Computed properties of InTaF6 (R-3)

InTaF6 was built from TlTaF6 (R-3; itself a constructed crystal) by replacing Tl by In.

Structure relaxed by PBEsol in our DFT code. Also run on that structure: the hybrid DD-PBE0 (our DFT code). Relaxed separately: the hybrid HSE06 (VASP).

Computing times, on virtual CPUs of a shared AMD EPYC server
Method | k-points | One run
PBEsol (our DFT code) | 5×5×5 | 21 s on 1 CPU
r2SCAN (our DFT code) | 5×5×5 | 23 s on 1 CPU
DD-PBE0 (our DFT code) | 3×3×3 | 54 s on 1 CPU
HSE06 (VASP) | 3×3×3 | not given
One run is the wall time to compute the 8-atom cell from scratch, at fixed geometry with those k-points, plus any analysis of its bands, orbitals and charges, which differs between methods. One run of DD-PBE0 (our DFT code) leaves out the run for its permittivity. Semilocal runs correct the energies, forces and stresses of HSE06 (VASP) for a coarse k-mesh, and a single run's time leaves them out.

The relaxed crystal lies within 0.1 Å of the higher symmetry Fm-3m. In a test of crystals so near a higher symmetry, about one in twenty had stopped over 1 meV per atom short of its minimum. DD-PBE0 is a dielectric-dependent global hybrid on PBE, whose share of exact exchange is 1/ε∞. By the cell's electronic permittivity in r2SCAN, 1/ε∞ is 48.8%. The HSE06 k-mesh is coarse, which can put its gap about 0.05 eV off.

The crystal is trigonal (R-3). Its primitive cell in JSON:
{"lattice_angstrom": [[3.2972, 1.9036, 5.3961], [-3.2972, 1.9036, 5.3961], [0.0, -3.8073, 5.3961]], "species": ["F", "F", "F", "F", "F", "F", "Ta", "In"], "fractional": [[0.7048, 0.2908, 0.3], [0.2952, 0.7092, 0.7], [0.2908, 0.3, 0.7048], [0.7092, 0.7, 0.2952], [0.3, 0.7048, 0.2908], [0.7, 0.2952, 0.7092], [0.5, 0.5, 0.5], [0.0, 0.0, 0.0]]}

Property | PBEsol | HSE06 | DD-PBE0
Band gap (eV) | 3.86 | 4.99 | 7.20
Formation energy (eV/atom) | −2.894 | −3.033 | n/a
Volume per atom (Å³) | 25.40 | 26.35 | n/a
Mean static permittivity | 8.8 | n/a | n/a
Long-wavelength refractive index | 1.45 | n/a | n/a

In PBEsol the gap is direct; the valence edge is mainly In s and F p; the conduction edge is mainly Ta d. LDA in the program Quantum ESPRESSO disagrees on the volume per atom, giving 23.49 Å³. Local-orbital rev-vdW-DF2 in the program CP2K has no result, as its relaxation didn't settle in 14 steps. TM in the program VASP has no result, as its relaxation didn't settle in 14 steps.

At 0 K, PBEsol finds a vibration that is very soft or unstable.